Relaxed surfaces of Pd16B3 (C2/c)

Miller indices refer to the conventional cell with roughly a = 16.2 Å, b = 8.1 Å, c = 9.0 Å, beta = 116.7°. A slab's termination, or an adsorbate's site, needn't be the most stable one. Unless it was free, the lattice is the bulk crystal's, which may come from another functional.

A (310) slab with O added as an adsorbate (18 B, 1 O and 96 Pd atoms), relaxed in RPBE with the first 58 atoms held:
115
Lattice="9.164 0 0 -3.7123 14.3933 0 0 0 26.9701" pbc="T T F"
Pd 4.918 3.836 6.016
Pd 5.86 8.736 6.235
Pd 3.069 1.714 6.288
Pd 3.979 6.662 6.507
Pd -2.459 13.882 6.529
Pd 4.933 11.611 6.699
Pd 2.139 4.395 6.757
Pd 0.361 2.15 6.964
Pd 3.067 9.35 6.985
Pd 1.279 7.077 7.156
Pd 3.968 14.371 7.224
B -0.614 14.323 7.283
Pd -0.579 4.876 7.45
B 4.029 4.864 7.525
Pd 2.141 12.079 7.47
Pd 6.739 2.605 7.74
B 4.962 9.747 7.726
Pd 0.33 9.878 7.661
Pd 4.977 0.362 7.978
Pd -1.488 7.554 7.963
Pd -0.575 12.51 8.246
Pd 5.919 5.359 8.297
B 3.97 12.613 8.277
B -0.564 3.111 8.543
Pd -2.348 10.301 8.523
Pd 4.038 3.055 8.611
B 0.384 8.098 8.677
Pd 2.172 0.878 8.896
Pd 4.951 8.001 8.87
Pd 3.091 5.829 9.128
Pd -3.31 13.009 9.1
Pd 1.3 3.579 9.378
Pd 4.01 10.756 9.368
Pd 8.602 1.307 9.624
Pd 2.199 8.537 9.599
Pd 0.345 6.267 9.835
Pd 3.054 13.492 9.908
Pd 1.248 11.223 10.073
Pd 7.664 4.04 10.157
Pd 5.878 1.747 10.349
Pd -0.581 9.004 10.365
Pd 6.724 6.743 10.648
Pd 0.322 13.95 10.617
Pd 4.936 4.516 10.908
Pd -1.55 11.686 10.878
Pd 3.073 2.244 11.182
Pd 5.85 9.467 11.179
Pd 4.003 7.291 11.434
Pd -2.415 14.384 11.417
B -0.598 7.195 11.5
Pd 2.137 4.984 11.701
B 0.322 12.167 11.685
Pd 4.908 12.198 11.716
B 4.961 2.646 11.955
Pd 0.349 2.777 11.951
Pd 3.033 9.931 11.959
Pd 7.656 0.477 12.224
Pd 1.274 7.7 12.246
Pd -0.581 5.398 12.512
B 3.976 5.528 12.514
Pd 2.187 12.635 12.522
Pd 6.792 3.194 12.766
Pd 0.321 10.373 12.756
B 4.899 10.408 12.782
Pd 4.93 0.888 13.04
B 0.366 0.981 12.971
Pd -1.532 8.186 13.053
Pd 5.854 5.947 13.295
Pd -0.621 13.104 13.297
Pd 3.993 3.661 13.562
Pd -2.383 10.888 13.579
Pd 2.208 1.434 13.827
Pd 4.898 8.617 13.838
Pd 3.03 6.423 14.104
Pd -3.356 13.569 14.112
Pd 1.256 4.139 14.315
Pd 3.984 11.345 14.401
Pd 8.585 1.913 14.635
Pd 2.177 9.077 14.566
Pd 0.306 6.88 14.834
Pd 3.026 14.034 14.876
Pd 7.615 4.61 15.077
Pd 1.241 11.793 15.125
Pd 5.836 2.356 15.346
Pd -0.623 9.552 15.357
Pd 3.988 0.171 15.606
Pd 6.714 7.344 15.586
B 8.547 0.086 15.806
Pd 4.898 5.149 15.845
B 0.308 5.08 15.924
Pd -1.57 12.258 15.946
Pd 3.001 2.83 16.174
B 1.281 9.94 16.199
Pd 5.817 10.038 16.175
Pd 3.967 7.778 16.43
Pd 1.256 0.633 16.513
Pd 2.177 5.581 16.714
Pd 4.923 12.691 16.8
B 0.281 12.817 16.757
B 4.884 3.333 16.935
Pd 0.323 3.32 17.016
Pd 3.172 10.459 17.076
Pd 1.223 8.205 17.249
Pd 7.641 1.127 17.309
Pd -0.653 6.071 17.458
Pd 2.176 13.219 17.489
Pd 6.758 3.853 17.706
B 4.883 9.09 17.804
Pd 0.325 10.943 17.763
Pd -1.506 8.712 17.882
Pd 4.945 1.539 17.958
Pd 5.848 6.53 18.152
Pd -0.63 13.838 18.232
Pd 4.022 4.404 18.431
O 5.401 8.762 18.949

A (310) slab (18 B and 96 Pd atoms), relaxed in RPBE with the first 58 atoms held:
114
Lattice="9.164 0 0 -3.7123 14.3933 0 0 0 26.9701" pbc="T T F"
Pd 4.918 3.836 6.016
Pd 5.86 8.736 6.235
Pd 3.069 1.714 6.288
Pd 3.979 6.662 6.507
Pd -2.459 13.882 6.529
Pd 4.933 11.611 6.699
Pd 2.139 4.395 6.757
Pd 0.361 2.15 6.964
Pd 3.067 9.35 6.985
Pd 1.279 7.077 7.156
Pd 3.968 14.371 7.224
B -0.614 14.323 7.283
Pd -0.579 4.876 7.45
B 4.029 4.864 7.525
Pd 2.141 12.079 7.47
Pd 6.739 2.605 7.74
B 4.962 9.747 7.726
Pd 0.33 9.878 7.661
Pd 4.977 0.362 7.978
Pd -1.488 7.554 7.963
Pd -0.575 12.51 8.246
Pd 5.919 5.359 8.297
B 3.97 12.613 8.277
B -0.564 3.111 8.543
Pd -2.348 10.301 8.523
Pd 4.038 3.055 8.611
B 0.384 8.098 8.677
Pd 2.172 0.878 8.896
Pd 4.951 8.001 8.87
Pd 3.091 5.829 9.128
Pd -3.31 13.009 9.1
Pd 1.3 3.579 9.378
Pd 4.01 10.756 9.368
Pd 8.602 1.307 9.624
Pd 2.199 8.537 9.599
Pd 0.345 6.267 9.835
Pd 3.054 13.492 9.908
Pd 1.248 11.223 10.073
Pd 7.664 4.04 10.157
Pd 5.878 1.747 10.349
Pd -0.581 9.004 10.365
Pd 6.724 6.743 10.648
Pd 0.322 13.95 10.617
Pd 4.936 4.516 10.908
Pd -1.55 11.686 10.878
Pd 3.073 2.244 11.182
Pd 5.85 9.467 11.179
Pd 4.003 7.291 11.434
Pd -2.415 14.384 11.417
B -0.598 7.195 11.5
Pd 2.137 4.984 11.701
B 0.322 12.167 11.685
Pd 4.908 12.198 11.716
B 4.961 2.646 11.955
Pd 0.349 2.777 11.951
Pd 3.033 9.931 11.959
Pd 7.656 0.477 12.224
Pd 1.274 7.7 12.246
Pd -0.579 5.4 12.517
B 3.968 5.53 12.515
Pd 2.186 12.64 12.513
Pd 6.794 3.194 12.769
Pd 0.313 10.373 12.754
B 4.897 10.404 12.784
Pd 4.929 0.887 13.038
B 0.366 0.981 12.969
Pd -1.527 8.188 13.052
Pd 5.858 5.932 13.288
Pd -0.629 13.104 13.292
Pd 3.998 3.662 13.563
Pd -2.394 10.884 13.595
Pd 2.208 1.436 13.823
Pd 4.903 8.62 13.852
Pd 3.056 6.433 14.122
Pd -3.359 13.566 14.105
Pd 1.272 4.138 14.314
Pd 3.975 11.347 14.398
Pd 8.59 1.911 14.635
Pd 2.172 9.078 14.562
Pd 0.333 6.871 14.847
Pd 3.025 14.033 14.871
Pd 7.638 4.598 15.09
Pd 1.214 11.815 15.105
Pd 5.846 2.348 15.345
Pd -0.626 9.56 15.366
Pd 3.986 0.176 15.601
Pd 6.769 7.296 15.57
B 8.552 0.085 15.792
B 0.337 5.066 15.927
Pd 4.899 5.125 15.861
Pd -1.589 12.269 15.947
Pd 3.022 2.817 16.173
B 1.259 9.956 16.191
Pd 5.8 10.06 16.226
Pd 1.262 0.623 16.506
Pd 3.966 7.815 16.492
Pd 2.199 5.571 16.731
B 0.267 12.824 16.746
Pd 4.897 12.693 16.802
B 4.911 3.316 16.944
Pd 0.354 3.301 17.018
Pd 3.084 10.493 17.003
Pd 1.261 8.2 17.246
B 5.844 8.244 17.189
Pd 7.659 1.097 17.317
Pd -0.583 6.024 17.509
Pd 2.16 13.221 17.49
Pd 6.802 3.782 17.714
Pd 0.292 10.959 17.769
Pd -1.472 8.685 17.934
Pd 4.959 1.518 17.964
Pd 5.874 6.463 18.182
Pd -0.63 13.837 18.238
Pd 4.024 4.343 18.456

A (310) slab with O2H added as an adsorbate (18 B, 1 H, 2 O and 96 Pd atoms), relaxed in RPBE with the first 58 atoms held:
117
Lattice="9.164 0 0 -3.7123 14.3933 0 0 0 26.9701" pbc="T T F"
Pd 4.918 3.836 6.016
Pd 5.86 8.736 6.235
Pd 3.069 1.714 6.288
Pd 3.979 6.662 6.507
Pd -2.459 13.882 6.529
Pd 4.933 11.611 6.699
Pd 2.139 4.395 6.757
Pd 0.361 2.15 6.964
Pd 3.067 9.35 6.985
Pd 1.279 7.077 7.156
Pd 3.968 14.371 7.224
B -0.614 14.323 7.283
Pd -0.579 4.876 7.45
B 4.029 4.864 7.525
Pd 2.141 12.079 7.47
Pd 6.739 2.605 7.74
B 4.962 9.747 7.726
Pd 0.33 9.878 7.661
Pd 4.977 0.362 7.978
Pd -1.488 7.554 7.963
Pd -0.575 12.51 8.246
Pd 5.919 5.359 8.297
B 3.97 12.613 8.277
B -0.564 3.111 8.543
Pd -2.348 10.301 8.523
Pd 4.038 3.055 8.611
B 0.384 8.098 8.677
Pd 2.172 0.878 8.896
Pd 4.951 8.001 8.87
Pd 3.091 5.829 9.128
Pd -3.31 13.009 9.1
Pd 1.3 3.579 9.378
Pd 4.01 10.756 9.368
Pd 8.602 1.307 9.624
Pd 2.199 8.537 9.599
Pd 0.345 6.267 9.835
Pd 3.054 13.492 9.908
Pd 1.248 11.223 10.073
Pd 7.664 4.04 10.157
Pd 5.878 1.747 10.349
Pd -0.581 9.004 10.365
Pd 6.724 6.743 10.648
Pd 0.322 13.95 10.617
Pd 4.936 4.516 10.908
Pd -1.55 11.686 10.878
Pd 3.073 2.244 11.182
Pd 5.85 9.467 11.179
Pd 4.003 7.291 11.434
Pd -2.415 14.384 11.417
B -0.598 7.195 11.5
Pd 2.137 4.984 11.701
B 0.322 12.167 11.685
Pd 4.908 12.198 11.716
B 4.961 2.646 11.955
Pd 0.349 2.777 11.951
Pd 3.033 9.931 11.959
Pd 7.656 0.477 12.224
Pd 1.274 7.7 12.246
Pd -0.578 5.398 12.512
B 3.969 5.535 12.521
Pd 2.186 12.639 12.52
Pd 6.792 3.199 12.767
Pd 0.32 10.374 12.756
B 4.894 10.403 12.781
Pd 4.932 0.891 13.042
B 0.366 0.985 12.968
Pd -1.537 8.187 13.041
Pd 5.858 5.941 13.284
Pd -0.625 13.111 13.29
Pd 3.994 3.667 13.559
Pd -2.399 10.892 13.581
Pd 2.21 1.442 13.823
Pd 4.897 8.621 13.856
Pd 3.047 6.446 14.119
Pd -3.362 13.564 14.112
Pd 1.265 4.147 14.31
Pd 3.981 11.355 14.389
Pd 8.584 1.93 14.622
Pd 2.182 9.088 14.584
Pd 0.312 6.886 14.834
Pd 3.016 14.042 14.88
Pd 7.625 4.617 15.084
Pd 1.194 11.826 15.113
Pd 5.834 2.368 15.347
Pd -0.663 9.556 15.335
Pd 3.985 0.191 15.611
Pd 6.724 7.324 15.551
B 8.557 0.114 15.787
Pd 4.896 5.149 15.839
B 0.33 5.086 15.918
Pd -1.597 12.267 15.924
Pd 3.014 2.851 16.173
B 1.198 9.951 16.191
Pd 5.8 9.976 16.222
Pd 1.262 0.666 16.491
Pd 4.027 7.819 16.496
Pd 2.198 5.594 16.713
Pd 4.93 12.713 16.784
B 0.223 12.845 16.765
B 4.901 3.348 16.947
Pd 0.337 3.329 17.013
Pd 3.051 10.474 16.962
Pd 1.238 8.188 17.226
Pd 7.622 1.139 17.276
Pd -0.622 6.053 17.477
Pd 2.076 13.228 17.544
Pd 6.782 3.823 17.718
Pd 0.202 10.941 17.74
Pd -1.536 8.658 17.828
Pd 4.914 1.556 17.974
Pd 5.866 6.538 18.086
B 5.389 8.712 18.091
Pd -0.698 13.867 18.241
Pd 4.042 4.418 18.446
O 3.881 11.846 18.476
H 4.342 11.166 19.022
O 5.02 9.263 19.18

A (310) slab with O2H added as an adsorbate (18 B, 1 H, 2 O and 96 Pd atoms), relaxed in RPBE with the first 58 atoms held:
117
Lattice="9.164 0 0 -3.7123 14.3933 0 0 0 26.9701" pbc="T T F"
Pd 4.918 3.836 6.016
Pd 5.86 8.736 6.235
Pd 3.069 1.714 6.288
Pd 3.979 6.662 6.507
Pd -2.459 13.882 6.529
Pd 4.933 11.611 6.699
Pd 2.139 4.395 6.757
Pd 0.361 2.15 6.964
Pd 3.067 9.35 6.985
Pd 1.279 7.077 7.156
Pd 3.968 14.371 7.224
B -0.614 14.323 7.283
Pd -0.579 4.876 7.45
B 4.029 4.864 7.525
Pd 2.141 12.079 7.47
Pd 6.739 2.605 7.74
B 4.962 9.747 7.726
Pd 0.33 9.878 7.661
Pd 4.977 0.362 7.978
Pd -1.488 7.554 7.963
Pd -0.575 12.51 8.246
Pd 5.919 5.359 8.297
B 3.97 12.613 8.277
B -0.564 3.111 8.543
Pd -2.348 10.301 8.523
Pd 4.038 3.055 8.611
B 0.384 8.098 8.677
Pd 2.172 0.878 8.896
Pd 4.951 8.001 8.87
Pd 3.091 5.829 9.128
Pd -3.31 13.009 9.1
Pd 1.3 3.579 9.378
Pd 4.01 10.756 9.368
Pd 8.602 1.307 9.624
Pd 2.199 8.537 9.599
Pd 0.345 6.267 9.835
Pd 3.054 13.492 9.908
Pd 1.248 11.223 10.073
Pd 7.664 4.04 10.157
Pd 5.878 1.747 10.349
Pd -0.581 9.004 10.365
Pd 6.724 6.743 10.648
Pd 0.322 13.95 10.617
Pd 4.936 4.516 10.908
Pd -1.55 11.686 10.878
Pd 3.073 2.244 11.182
Pd 5.85 9.467 11.179
Pd 4.003 7.291 11.434
Pd -2.415 14.384 11.417
B -0.598 7.195 11.5
Pd 2.137 4.984 11.701
B 0.322 12.167 11.685
Pd 4.908 12.198 11.716
B 4.961 2.646 11.955
Pd 0.349 2.777 11.951
Pd 3.033 9.931 11.959
Pd 7.656 0.477 12.224
Pd 1.274 7.7 12.246
Pd -0.582 5.397 12.518
B 3.969 5.532 12.514
Pd 2.187 12.641 12.51
Pd 6.792 3.188 12.779
Pd 0.311 10.372 12.753
B 4.898 10.404 12.784
Pd 4.93 0.891 13.043
B 0.366 0.98 12.967
Pd -1.529 8.187 13.054
Pd 5.857 5.933 13.291
Pd -0.627 13.102 13.294
Pd 4.004 3.664 13.564
Pd -2.392 10.887 13.601
Pd 2.209 1.435 13.818
Pd 4.903 8.621 13.853
Pd 3.052 6.433 14.12
Pd -3.352 13.565 14.104
Pd 1.27 4.146 14.312
Pd 3.978 11.349 14.396
Pd 8.589 1.912 14.63
Pd 2.169 9.079 14.56
Pd 0.33 6.88 14.845
Pd 3.028 14.031 14.866
Pd 7.633 4.598 15.091
Pd 1.214 11.809 15.097
Pd 5.841 2.327 15.376
Pd -0.633 9.564 15.372
Pd 3.986 0.167 15.6
Pd 6.766 7.3 15.577
B 8.556 0.085 15.787
B 0.334 5.082 15.922
Pd 4.887 5.147 15.868
Pd -1.593 12.268 15.971
Pd 3.033 2.828 16.14
B 1.252 9.954 16.19
Pd 5.794 10.059 16.226
Pd 1.263 0.624 16.497
Pd 3.953 7.826 16.489
Pd 2.192 5.582 16.739
B 0.278 12.808 16.738
Pd 4.904 12.697 16.803
B 4.914 3.361 16.931
Pd 0.358 3.302 16.997
Pd 3.078 10.502 16.997
B 5.834 8.243 17.188
Pd 7.668 1.108 17.308
Pd 1.251 8.205 17.254
Pd -0.595 6.028 17.506
Pd 2.168 13.219 17.472
Pd 6.808 3.795 17.702
Pd 0.289 10.948 17.775
Pd -1.488 8.682 17.947
Pd 4.982 1.539 17.99
Pd 5.846 6.464 18.189
Pd -0.64 13.807 18.24
Pd 3.997 4.309 18.471
H 2.067 2.053 19.35
O 3.702 1.052 19.64
O 2.839 2.223 19.931

A (310) slab with O2H added as an adsorbate (18 B, 1 H, 2 O and 96 Pd atoms), relaxed in RPBE with the first 58 atoms held:
117
Lattice="9.164 0 0 -3.7123 14.3933 0 0 0 26.9701" pbc="T T F"
Pd 4.918 3.836 6.016
Pd 5.86 8.736 6.235
Pd 3.069 1.714 6.288
Pd 3.979 6.662 6.507
Pd -2.459 13.882 6.529
Pd 4.933 11.611 6.699
Pd 2.139 4.395 6.757
Pd 0.361 2.15 6.964
Pd 3.067 9.35 6.985
Pd 1.279 7.077 7.156
Pd 3.968 14.371 7.224
B -0.614 14.323 7.283
Pd -0.579 4.876 7.45
B 4.029 4.864 7.525
Pd 2.141 12.079 7.47
Pd 6.739 2.605 7.74
B 4.962 9.747 7.726
Pd 0.33 9.878 7.661
Pd 4.977 0.362 7.978
Pd -1.488 7.554 7.963
Pd -0.575 12.51 8.246
Pd 5.919 5.359 8.297
B 3.97 12.613 8.277
B -0.564 3.111 8.543
Pd -2.348 10.301 8.523
Pd 4.038 3.055 8.611
B 0.384 8.098 8.677
Pd 2.172 0.878 8.896
Pd 4.951 8.001 8.87
Pd 3.091 5.829 9.128
Pd -3.31 13.009 9.1
Pd 1.3 3.579 9.378
Pd 4.01 10.756 9.368
Pd 8.602 1.307 9.624
Pd 2.199 8.537 9.599
Pd 0.345 6.267 9.835
Pd 3.054 13.492 9.908
Pd 1.248 11.223 10.073
Pd 7.664 4.04 10.157
Pd 5.878 1.747 10.349
Pd -0.581 9.004 10.365
Pd 6.724 6.743 10.648
Pd 0.322 13.95 10.617
Pd 4.936 4.516 10.908
Pd -1.55 11.686 10.878
Pd 3.073 2.244 11.182
Pd 5.85 9.467 11.179
Pd 4.003 7.291 11.434
Pd -2.415 14.384 11.417
B -0.598 7.195 11.5
Pd 2.137 4.984 11.701
B 0.322 12.167 11.685
Pd 4.908 12.198 11.716
B 4.961 2.646 11.955
Pd 0.349 2.777 11.951
Pd 3.033 9.931 11.959
Pd 7.656 0.477 12.224
Pd 1.274 7.7 12.246
Pd -0.579 5.398 12.516
B 3.973 5.531 12.515
Pd 2.183 12.636 12.522
Pd 6.794 3.196 12.769
Pd 0.311 10.377 12.758
B 4.897 10.401 12.784
Pd 4.93 0.888 13.037
B 0.365 0.983 12.97
Pd -1.526 8.184 13.058
Pd 5.863 5.938 13.297
Pd -0.626 13.105 13.293
Pd 4 3.666 13.565
Pd -2.395 10.886 13.591
Pd 2.208 1.438 13.819
Pd 4.906 8.618 13.853
Pd 3.052 6.432 14.117
Pd -3.361 13.568 14.102
Pd 1.267 4.136 14.312
Pd 3.972 11.348 14.393
Pd 8.586 1.914 14.633
Pd 2.168 9.083 14.556
Pd 0.326 6.868 14.84
Pd 3.022 14.037 14.87
Pd 7.629 4.602 15.09
Pd 1.211 11.82 15.125
Pd 5.842 2.351 15.345
Pd -0.627 9.568 15.368
Pd 3.983 0.183 15.601
Pd 6.777 7.319 15.609
B 8.548 0.086 15.79
B 0.33 5.062 15.926
Pd 4.9 5.133 15.866
Pd -1.586 12.281 15.935
Pd 3.018 2.821 16.172
B 1.257 9.97 16.192
Pd 5.794 10.056 16.213
Pd 1.257 0.63 16.498
Pd 3.942 7.815 16.481
Pd 2.194 5.564 16.723
Pd 4.902 12.695 16.797
B 0.269 12.838 16.759
B 4.906 3.323 16.943
Pd 0.349 3.297 17.017
Pd 3.088 10.501 16.994
Pd 1.254 8.194 17.21
B 5.794 8.251 17.2
Pd 7.656 1.103 17.315
Pd -0.597 6.016 17.501
Pd 2.168 13.238 17.492
Pd 6.795 3.783 17.718
Pd 0.298 10.988 17.799
Pd 4.958 1.529 17.967
Pd -1.494 8.682 17.957
Pd 5.851 6.469 18.19
Pd -0.634 13.867 18.233
Pd 4.015 4.344 18.458
O -0.722 9.917 19.514
O -1.707 10.779 20.185
H -1.956 10.197 20.929

A (010) slab with O added as an adsorbate (18 B, 1 O and 96 Pd atoms), relaxed in RPBE with the first 57 atoms held:
115
Lattice="9.164 0 0 1.7394 14.7164 0 0 0 24.7111" pbc="T T F"
Pd 7.763 2.727 5.885
Pd 3.161 7.358 5.946
Pd 7.722 11.99 5.885
Pd 6.873 0 6.048
Pd 4.139 0.922 5.976
Pd 1.371 1.826 5.983
B 3.198 2.759 6.013
Pd 5.024 3.696 5.977
Pd 2.266 4.596 5.981
Pd 8.672 5.514 5.971
Pd 5.908 6.437 5.987
B 7.743 7.358 6.02
Pd 9.577 8.28 5.987
Pd 6.813 9.202 5.971
Pd 4.056 10.12 5.981
Pd 10.461 11.02 5.977
B 3.123 11.957 6.013
Pd 4.95 12.89 5.983
Pd 2.182 13.795 5.976
B 7.8 2.697 7.905
B 7.686 12.019 7.905
Pd 2.291 0 7.999
Pd 8.737 0.863 8.001
Pd 5.917 1.817 8.005
Pd 0.469 3.685 7.983
Pd 6.844 4.605 7.996
Pd 4.107 5.497 8.012
Pd 1.293 6.41 8.006
B 3.161 7.358 7.992
Pd 5.029 8.306 8.006
Pd 2.214 9.22 8.012
Pd 8.641 10.112 7.996
Pd 5.853 11.032 7.983
Pd 9.568 12.899 8.005
Pd 6.749 13.854 8.001
Pd 3.197 2.764 8.094
Pd 7.743 7.358 8.093
Pd 3.124 11.953 8.094
Pd 6.873 0 10.041
Pd 2.254 4.603 10.016
Pd 4.067 10.114 10.016
B 2.291 0 10.087
Pd 4.158 0.943 10.087
Pd 1.35 1.861 10.074
Pd 7.778 2.747 10.073
Pd 4.984 3.666 10.089
B 6.821 4.646 10.138
Pd 8.699 5.534 10.087
Pd 5.888 6.483 10.087
Pd 3.161 7.358 10.093
Pd 9.598 8.233 10.087
Pd 6.786 9.183 10.087
B 8.664 10.07 10.138
Pd 1.338 11.05 10.089
Pd 7.708 11.97 10.073
Pd 4.971 12.856 10.074
Pd 2.164 13.774 10.087
B 6.874 0.001 12.12
Pd 8.742 0.938 12.124
Pd 5.931 1.861 12.136
Pd 3.197 2.749 12.135
Pd 9.568 3.664 12.124
B 2.239 4.646 12.073
Pd 4.117 5.534 12.125
Pd 1.305 6.483 12.122
Pd 7.743 7.359 12.114
Pd 5.016 8.234 12.124
Pd 2.204 9.184 12.12
B 4.087 10.073 12.075
Pd 5.922 11.053 12.126
Pd 3.123 11.97 12.13
Pd 9.548 12.852 12.14
Pd 6.75 13.769 12.121
Pd 2.294 0.002 12.168
Pd 6.836 4.602 12.195
Pd 8.645 10.122 12.194
Pd 7.778 2.755 14.107
Pd 3.158 7.362 14.109
Pd 7.695 11.947 14.124
Pd 4.157 0.865 14.197
Pd 1.341 1.814 14.205
Pd 5.053 3.688 14.227
Pd 2.265 4.605 14.214
Pd 8.685 5.496 14.197
Pd 5.874 6.416 14.209
B 7.741 7.361 14.216
Pd 9.608 8.303 14.192
Pd 6.794 9.228 14.188
Pd 4.046 10.112 14.213
Pd 10.421 11.038 14.215
Pd 4.989 12.894 14.186
Pd 2.171 13.856 14.209
Pd 8.61 14.699 14.206
B 3.222 2.698 14.302
B 3.099 12.02 14.292
Pd 4.062 14.709 16.148
Pd 8.714 0.897 16.227
Pd 5.953 1.805 16.215
B 7.778 2.741 16.183
Pd 0.442 3.677 16.223
Pd 6.856 4.588 16.224
Pd 4.089 5.532 16.235
Pd 1.324 6.429 16.213
B 3.151 7.372 16.18
Pd 4.978 8.311 16.215
Pd 2.194 9.203 16.231
Pd 8.587 10.178 16.161
Pd 5.928 11.07 16.154
Pd 9.459 12.848 16.155
Pd 6.798 13.745 16.158
Pd 3.189 2.733 16.322
Pd 7.753 7.384 16.258
Pd 3.13 11.991 16.31
B 7.724 11.932 17.219
O 7.637 12.006 18.481

A (010) slab with O added as an adsorbate (18 B, 1 O and 96 Pd atoms), relaxed in RPBE with the first 57 atoms held:
115
Lattice="9.164 0 0 1.7394 14.7164 0 0 0 24.7111" pbc="T T F"
Pd 7.763 2.727 5.885
Pd 3.161 7.358 5.946
Pd 7.722 11.99 5.885
Pd 6.873 0 6.048
Pd 4.139 0.922 5.976
Pd 1.371 1.826 5.983
B 3.198 2.759 6.013
Pd 5.024 3.696 5.977
Pd 2.266 4.596 5.981
Pd 8.672 5.514 5.971
Pd 5.908 6.437 5.987
B 7.743 7.358 6.02
Pd 9.577 8.28 5.987
Pd 6.813 9.202 5.971
Pd 4.056 10.12 5.981
Pd 10.461 11.02 5.977
B 3.123 11.957 6.013
Pd 4.95 12.89 5.983
Pd 2.182 13.795 5.976
B 7.8 2.697 7.905
B 7.686 12.019 7.905
Pd 2.291 0 7.999
Pd 8.737 0.863 8.001
Pd 5.917 1.817 8.005
Pd 0.469 3.685 7.983
Pd 6.844 4.605 7.996
Pd 4.107 5.497 8.012
Pd 1.293 6.41 8.006
B 3.161 7.358 7.992
Pd 5.029 8.306 8.006
Pd 2.214 9.22 8.012
Pd 8.641 10.112 7.996
Pd 5.853 11.032 7.983
Pd 9.568 12.899 8.005
Pd 6.749 13.854 8.001
Pd 3.197 2.764 8.094
Pd 7.743 7.358 8.093
Pd 3.124 11.953 8.094
Pd 6.873 0 10.041
Pd 2.254 4.603 10.016
Pd 4.067 10.114 10.016
B 2.291 0 10.087
Pd 4.158 0.943 10.087
Pd 1.35 1.861 10.074
Pd 7.778 2.747 10.073
Pd 4.984 3.666 10.089
B 6.821 4.646 10.138
Pd 8.699 5.534 10.087
Pd 5.888 6.483 10.087
Pd 3.161 7.358 10.093
Pd 9.598 8.233 10.087
Pd 6.786 9.183 10.087
B 8.664 10.07 10.138
Pd 1.338 11.05 10.089
Pd 7.708 11.97 10.073
Pd 4.971 12.856 10.074
Pd 2.164 13.774 10.087
Pd 8.741 0.94 12.121
Pd 5.933 1.854 12.128
Pd 3.198 2.75 12.129
Pd 9.564 3.669 12.116
B 2.238 4.65 12.069
Pd 4.106 5.553 12.139
Pd 1.32 6.492 12.14
Pd 7.743 7.355 12.107
Pd 5.006 8.228 12.137
Pd 2.215 9.169 12.135
B 4.086 10.073 12.077
Pd 5.923 11.046 12.121
Pd 3.123 11.968 12.135
Pd 9.555 12.85 12.134
Pd 6.747 13.77 12.12
B 8.614 14.712 12.119
Pd 2.292 0.002 12.167
Pd 6.824 4.596 12.188
Pd 8.656 10.114 12.194
Pd 7.779 2.757 14.105
Pd 7.702 11.951 14.106
Pd 4.155 0.862 14.2
Pd 1.337 1.823 14.198
Pd 5.056 3.672 14.208
Pd 2.262 4.608 14.206
Pd 8.673 5.481 14.176
Pd 5.868 6.414 14.197
B 7.748 7.349 14.203
Pd 3.167 7.378 14.212
Pd 9.615 8.31 14.186
Pd 6.792 9.207 14.194
Pd 4.052 10.108 14.212
Pd 10.432 11.033 14.223
Pd 4.985 12.902 14.196
Pd 2.169 13.86 14.202
Pd 8.612 14.713 14.205
B 3.219 2.697 14.297
B 3.105 12.021 14.303
Pd 1.346 6.444 16.15
Pd 2.295 0.015 16.155
Pd 8.722 0.924 16.225
Pd 5.958 1.819 16.213
B 7.78 2.764 16.186
Pd 9.596 3.71 16.225
Pd 6.827 4.591 16.217
Pd 4.061 5.52 16.178
Pd 7.774 7.335 16.245
Pd 5.065 8.315 16.182
Pd 2.182 9.295 16.199
Pd 8.618 10.128 16.21
Pd 5.873 11.038 16.221
B 7.697 11.969 16.188
Pd 9.527 12.895 16.213
Pd 6.761 13.806 16.227
Pd 3.195 2.736 16.317
Pd 3.138 12.028 16.322
B 3.114 7.218 16.944
O 3.386 8.089 17.874
